Relaxed structures from a DFT study of anatase TiO2 with 2 In for Ti and 2 Cl for O in 8 formula units; lowest arrangement found, stress-free

They can include metastable forms, forms that only their symmetry keeps from distorting, and reference structures, such as a clean host or a free molecule. Many lattices were held, and may come from another functional. Learned potentials proposed many of the starting structures, and made any amorphous part.

A crystal, started in the anatase structure (2 Cl, 2 In, 14 O and 6 Ti atoms), loosely relaxed in PBEsol with the lattice free:
24
Lattice="3.7744 3.7445 -0.3277 3.7882 -3.7581 -0.3348 0.7949 -0.0057 -12.4818" pbc="T T T"
Ti 8.125 0.101 -12.781
Ti 4.416 0.107 -12.454
O 4.336 -1.762 -12.008
O 4.499 1.99 -12.023
O 4.47 -3.642 -10.482
O 4.641 0.11 -10.492
Ti 4.615 -1.772 -10.055
Ti 4.564 1.982 -10.048
O 2.728 1.98 -9.499
O 2.742 -1.529 -9.435
O 4.678 -2.139 -8.091
O 4.838 1.633 -8.104
Ti 2.907 -1.788 -7.552
In 2.918 1.616 -7.326
O 2.997 -0.315 -6.648
Cl 6.796 -0.054 -6.354
Cl 5.112 1.841 -3.997
O 5.208 -2.19 -3.37
In 5.248 -0.253 -2.711
O 7.275 -0.245 -2.261
Ti 1.49 0.097 -2.125
O 3.328 -0.256 -1.915
O 5.437 0.121 -0.552
O 1.656 0.343 -0.236

A crystal, started in the anatase structure (InTi3O7Cl), relaxed in PBEsol with the lattice free:
{"group": "Cm", "cell": {"a": 9.797, "b": 7.401, "c": 9.397, "beta": 91.9}, "sites": [["Cl", "2a", 0.0232, 0, 0.7478], ["Cl", "2a", 0.2795, 0, 0.4847], ["In", "2a", 0.2916, 0, 0.74], ["In", "2a", 0.4381, 0.5, 0.5021], ["O", "2a", 0.0156, 0.5, 0.7053], ["O", "2a", 0.0426, 0.5, 0.2848], ["O", "2a", 0.2213, 0.5, 0.982], ["O", "2a", 0.2318, 0.5, 0.5628], ["O", "2a", 0.2709, 0, 0.9689], ["O", "2a", 0.484, 0.5, 0.2799], ["O", "4b", 0.0169, 0.2555, 0.4533], ["O", "4b", 0.2182, 0.2243, 0.1963], ["O", "4b", 0.2687, 0.2716, 0.802], ["O", "4b", 0.464, 0.2583, 0.0611], ["Ti", "2a", 0.0484, 0.5, 0.4953], ["Ti", "2a", 0.1948, 0.5, 0.7734], ["Ti", "4b", 0.045, 0.2425, 0.2424], ["Ti", "4b", 0.2878, 0.2502, 0.0157]]}

A crystal, started in the anatase structure (InTi3O7Cl), relaxed in r2SCAN+rVV10 with the lattice free:
{"group": "Cm", "cell": {"a": 9.584, "b": 7.437, "c": 9.369, "beta": 92.19}, "sites": [["Cl", "2a", 0.0142, 0, 0.7479], ["Cl", "2a", 0.2705, 0, 0.4858], ["In", "2a", 0.2864, 0, 0.7434], ["In", "2a", 0.4357, 0.5, 0.4963], ["O", "2a", 0.011, 0.5, 0.7071], ["O", "2a", 0.0423, 0.5, 0.2831], ["O", "2a", 0.2256, 0.5, 0.9839], ["O", "2a", 0.2286, 0.5, 0.5619], ["O", "2a", 0.2706, 0, 0.974], ["O", "2a", 0.4884, 0.5, 0.2753], ["O", "4b", 0.0123, 0.2562, 0.4514], ["O", "4b", 0.2286, 0.2299, 0.2027], ["O", "4b", 0.2631, 0.269, 0.8035], ["O", "4b", 0.4735, 0.2569, 0.0552], ["Ti", "2a", 0.0419, 0.5, 0.4934], ["Ti", "2a", 0.194, 0.5, 0.7744], ["Ti", "4b", 0.0488, 0.2431, 0.2414], ["Ti", "4b", 0.2908, 0.25, 0.0168]]}

A crystal, started in the anatase structure (InTi3O7Cl), relaxed in LDA with the lattice free:
{"group": "Cm", "cell": {"a": 9.43, "b": 7.392, "c": 9.296, "beta": 92.18}, "sites": [["Cl", "2a", 0.0108, 0, 0.7497], ["Cl", "2a", 0.2688, 0, 0.4849], ["In", "2a", 0.2842, 0, 0.7431], ["In", "2a", 0.4372, 0.5, 0.4969], ["O", "2a", 0.0096, 0.5, 0.7062], ["O", "2a", 0.0425, 0.5, 0.2834], ["O", "2a", 0.2282, 0.5, 0.9833], ["O", "2a", 0.2288, 0.5, 0.5633], ["O", "2a", 0.2708, 0, 0.9751], ["O", "2a", 0.4909, 0.5, 0.2754], ["O", "4b", 0.0103, 0.2567, 0.4506], ["O", "4b", 0.2312, 0.2311, 0.2038], ["O", "4b", 0.2611, 0.2677, 0.8041], ["O", "4b", 0.4761, 0.2571, 0.054], ["Ti", "2a", 0.0403, 0.5, 0.4934], ["Ti", "2a", 0.1944, 0.5, 0.7735], ["Ti", "4b", 0.0488, 0.2437, 0.2411], ["Ti", "4b", 0.2908, 0.2502, 0.0167]]}
